Relaxed structures from a DFT study of CH3CHC adsorbed on Si-terminated Mo5Si3(110)

They can include metastable forms and reference structures, such as a clean host or a free molecule. Learned potentials proposed many of the starting structures, and made any amorphous part.

A slab (C3H4Mo30Si24), relaxed in rev-vdW-DF2 with the first 21 atoms held:
61
Lattice="10.0396 0 0 -0.743 10.012 0 0 0 25" pbc="T T F"
Si 9.141 0.834 6
Si 7.344 2.503 6
Si 5.547 4.172 6
Si 3.75 5.84 6
Si 1.953 7.509 6
Si 0.156 9.178 6
Mo 6.842 0.161 7.01
Mo 1.4 1.508 7.01
Mo 3.248 3.498 7.01
Mo 7.846 4.845 7.01
Mo -0.346 6.835 7.01
Mo 4.251 8.183 7.01
Si 4.121 0.834 7.129
Si 0.527 4.172 7.129
Si 6.973 7.509 7.129
Mo 8.93 2.409 8.058
Mo 5.758 2.597 8.058
Mo 5.335 5.746 8.058
Mo 2.164 5.935 8.058
Mo 1.741 9.083 8.058
Mo 8.61 9.272 8.058
Si 0.77 0.84 9.374
Si 7.459 0.826 9.393
Mo 3.224 1.667 9.419
Mo 1.405 3.363 9.424
Si 3.869 4.176 9.379
Si 7.218 4.177 9.376
Mo -0.363 4.996 9.428
Mo 7.847 6.702 9.436
Si 0.275 7.509 9.374
Si 3.639 7.507 9.379
Mo 4.986 0.029 9.496
Mo 6.08 8.342 9.453
Mo 8.942 2.416 10.706
Mo 5.737 2.576 10.72
Mo 5.34 5.758 10.725
Mo 2.155 5.935 10.714
Mo 1.758 9.111 10.707
Mo 8.592 9.28 10.732
Mo 1.406 1.529 11.725
Mo 3.239 3.511 11.739
Mo 7.853 4.881 11.727
Mo -0.366 6.836 11.726
Si 0.528 4.18 11.831
Si 6.958 7.528 11.824
Mo 4.21 8.173 11.81
Mo 6.896 0.219 11.859
Si 4.044 0.908 11.923
Si 7.387 2.575 12.727
Si 5.548 4.164 12.738
Si 1.91 7.503 12.742
Si 0.175 9.179 12.734
Si 9.196 0.861 12.794
Si 3.741 5.832 12.782
C 4.341 9.808 13.094
C 5.868 0.22 14.156
H 5.729 1.248 14.526
H 5.998 8.321 14.685
C 5.821 9.313 15.122
H 6.78 9.73 15.465
H 5.181 9.188 16.015

A slab (C3H4Mo30Si24), relaxed in rev-vdW-DF2 with the first 21 atoms held:
61
Lattice="10.0396 0 0 -0.743 10.012 0 0 0 25" pbc="T T F"
Si 9.141 0.834 6
Si 7.344 2.503 6
Si 5.547 4.172 6
Si 3.75 5.84 6
Si 1.953 7.509 6
Si 0.156 9.178 6
Mo 6.842 0.161 7.01
Mo 1.4 1.508 7.01
Mo 3.248 3.498 7.01
Mo 7.846 4.845 7.01
Mo -0.346 6.835 7.01
Mo 4.251 8.183 7.01
Si 4.121 0.834 7.129
Si 0.527 4.172 7.129
Si 6.973 7.509 7.129
Mo 8.93 2.409 8.058
Mo 5.758 2.597 8.058
Mo 5.335 5.746 8.058
Mo 2.164 5.935 8.058
Mo 1.741 9.083 8.058
Mo 8.61 9.272 8.058
Mo 5.008 0.022 9.428
Si 0.78 0.817 9.392
Si 7.477 0.832 9.383
Mo 3.246 1.659 9.428
Mo 1.409 3.354 9.424
Si 3.871 4.181 9.383
Si 7.219 4.169 9.382
Mo -0.357 4.994 9.418
Mo 7.859 6.687 9.414
Si 0.281 7.51 9.396
Si 3.608 7.514 9.392
Mo 6.092 8.329 9.421
Mo 8.95 2.425 10.738
Mo 5.742 2.579 10.743
Mo 5.351 5.765 10.738
Mo 2.147 5.905 10.762
Mo 1.76 9.107 10.774
Mo 8.584 9.253 10.762
Mo 6.829 0.148 11.736
Mo 1.429 1.59 11.731
Mo 3.236 3.484 11.738
Mo 7.848 4.847 11.737
Mo 4.336 8.218 11.728
Si 4.121 0.834 11.837
Si 0.515 4.187 11.816
Mo -0.372 6.806 11.809
Si 6.991 7.498 11.805
Si 2.055 7.53 12.745
Si 9.146 0.852 12.772
Si 7.342 2.51 12.771
Si 5.555 4.17 12.772
Si 3.77 5.847 12.774
Si 0.167 9.277 12.762
C 0.488 7.714 13.733
C -0.386 6.742 14.256
H 0.062 5.781 14.539
H 7.937 8.023 14.624
H 7.657 6.296 14.983
C 8.402 7.104 15.013
H 8.658 7.284 16.073

A slab (C3H4Mo30Si24), relaxed in rev-vdW-DF2 with the first 21 atoms held:
61
Lattice="10.0396 0 0 -0.743 10.012 0 0 0 25" pbc="T T F"
Si 9.141 0.834 6
Si 7.344 2.503 6
Si 5.547 4.172 6
Si 3.75 5.84 6
Si 1.953 7.509 6
Si 0.156 9.178 6
Mo 6.842 0.161 7.01
Mo 1.4 1.508 7.01
Mo 3.248 3.498 7.01
Mo 7.846 4.845 7.01
Mo -0.346 6.835 7.01
Mo 4.251 8.183 7.01
Si 4.121 0.834 7.129
Si 0.527 4.172 7.129
Si 6.973 7.509 7.129
Mo 8.93 2.409 8.058
Mo 5.758 2.597 8.058
Mo 5.335 5.746 8.058
Mo 2.164 5.935 8.058
Mo 1.741 9.083 8.058
Mo 8.61 9.272 8.058
Mo 5.009 0.008 9.428
Si 0.781 0.83 9.374
Si 7.468 0.83 9.374
Mo 3.25 1.65 9.424
Mo 1.424 3.339 9.419
Si 3.878 4.167 9.379
Si 7.217 4.184 9.379
Si 0.271 7.5 9.393
Si 3.631 7.507 9.376
Mo 6.103 8.322 9.436
Mo -0.34 4.974 9.496
Mo 7.87 6.68 9.453
Mo 8.956 2.427 10.707
Mo 5.759 2.588 10.714
Mo 5.346 5.751 10.725
Mo 2.145 5.912 10.719
Mo 1.748 9.096 10.706
Mo 8.618 9.255 10.732
Mo 6.844 0.141 11.726
Mo 1.42 1.515 11.725
Mo 3.261 3.49 11.739
Mo 4.286 8.192 11.727
Si 4.13 0.836 11.831
Mo 7.839 4.803 11.81
Si 6.992 7.495 11.824
Si 0.606 4.1 11.924
Mo -0.293 6.893 11.858
Si 9.141 0.853 12.734
Si 7.341 2.46 12.742
Si 3.742 5.84 12.738
Si 2.021 7.557 12.727
Si 5.539 4.162 12.781
Si 0.177 9.234 12.794
C 9.46 5.055 13.094
C -0.218 5.868 14.157
H 0.817 5.807 14.529
H 7.847 6.59 14.686
C 8.851 6.492 15.121
H 9.192 7.481 15.463
H 8.778 5.847 16.016

A slab (C3H4Mo30Si24), relaxed in rev-vdW-DF2 with the first 21 atoms held:
61
Lattice="10.0396 0 0 -0.743 10.012 0 0 0 25" pbc="T T F"
Si 9.141 0.834 6
Si 7.344 2.503 6
Si 5.547 4.172 6
Si 3.75 5.84 6
Si 1.953 7.509 6
Si 0.156 9.178 6
Mo 6.842 0.161 7.01
Mo 1.4 1.508 7.01
Mo 3.248 3.498 7.01
Mo 7.846 4.845 7.01
Mo -0.346 6.835 7.01
Mo 4.251 8.183 7.01
Si 4.121 0.834 7.129
Si 0.527 4.172 7.129
Si 6.973 7.509 7.129
Mo 8.93 2.409 8.058
Mo 5.758 2.597 8.058
Mo 5.335 5.746 8.058
Mo 2.164 5.935 8.058
Mo 1.741 9.083 8.058
Mo 8.61 9.272 8.058
Mo 5 0.025 9.423
Si 0.772 0.837 9.377
Si 7.461 0.839 9.378
Mo 3.232 1.658 9.427
Mo 1.404 3.365 9.436
Si 3.872 4.172 9.374
Si 7.232 4.17 9.373
Mo -0.363 5.007 9.45
Si 0.27 7.502 9.396
Si 3.62 7.517 9.375
Mo 6.077 8.339 9.425
Mo 7.838 6.706 9.502
Mo 8.938 2.421 10.719
Mo 5.75 2.6 10.712
Mo 5.356 5.781 10.707
Mo 2.15 5.942 10.734
Mo 1.754 9.089 10.709
Mo 8.58 9.243 10.721
Mo 6.835 0.174 11.739
Mo 1.411 1.546 11.724
Mo 3.232 3.498 11.724
Mo 4.258 8.204 11.73
Si 4.126 0.842 11.829
Si 0.515 4.192 11.832
Mo 7.816 4.836 11.784
Mo -0.282 6.874 11.865
Si 6.89 7.583 11.969
Si 9.147 0.839 12.725
Si 5.511 4.168 12.735
Si 3.774 5.839 12.734
Si 0.192 9.248 12.715
Si 7.337 2.498 12.776
Si 2.007 7.531 12.802
C 7.931 6.452 13.1
C 8.733 6.719 14.197
H 9.351 5.895 14.582
H 7.97 8.685 14.721
C 8.528 7.849 15.166
H -0.565 8.222 15.584
H 7.929 7.468 16.013

A slab (C3H4Mo30Si24), relaxed in rev-vdW-DF2 with the first 21 atoms held:
61
Lattice="10.0396 0 0 -0.743 10.012 0 0 0 25" pbc="T T F"
Si 9.141 0.834 6
Si 7.344 2.503 6
Si 5.547 4.172 6
Si 3.75 5.84 6
Si 1.953 7.509 6
Si 0.156 9.178 6
Mo 6.842 0.161 7.01
Mo 1.4 1.508 7.01
Mo 3.248 3.498 7.01
Mo 7.846 4.845 7.01
Mo -0.346 6.835 7.01
Mo 4.251 8.183 7.01
Si 4.121 0.834 7.129
Si 0.527 4.172 7.129
Si 6.973 7.509 7.129
Mo 8.93 2.409 8.058
Mo 5.758 2.597 8.058
Mo 5.335 5.746 8.058
Mo 2.164 5.935 8.058
Mo 1.741 9.083 8.058
Mo 8.61 9.272 8.058
Mo 5.007 0.01 9.445
Si 0.771 0.832 9.382
Si 7.458 0.823 9.405
Mo 3.235 1.657 9.407
Mo 1.407 3.354 9.425
Si 3.874 4.177 9.382
Si 7.218 4.167 9.382
Mo -0.354 4.989 9.425
Mo 7.858 6.687 9.409
Si 0.286 7.51 9.382
Si 3.635 7.518 9.402
Mo 6.085 8.332 9.443
Mo 8.929 2.408 10.716
Mo 5.746 2.565 10.746
Mo 5.345 5.777 10.748
Mo 2.164 5.935 10.716
Mo 1.772 9.096 10.749
Mo 8.579 9.259 10.745
Mo 1.385 1.512 11.736
Mo 3.242 3.512 11.736
Mo 7.851 4.833 11.736
Mo -0.335 6.83 11.736
Si 4.031 0.917 11.78
Si 0.526 4.171 11.833
Si 7.056 7.431 11.782
Mo 6.843 0.163 11.898
Mo 4.247 8.18 11.882
Si 9.161 0.836 12.773
Si 7.344 2.525 12.771
Si 5.546 4.172 12.761
Si 3.745 5.82 12.775
Si 1.93 7.502 12.774
Si 0.155 9.176 12.761
C 5.141 9.184 13.474
C 5.068 9.15 14.827
H 7.247 0.687 15.273
H 4.38 8.424 15.287
C 5.83 10.002 15.79
H 5.883 0.572 16.425
H 6.428 9.377 16.476
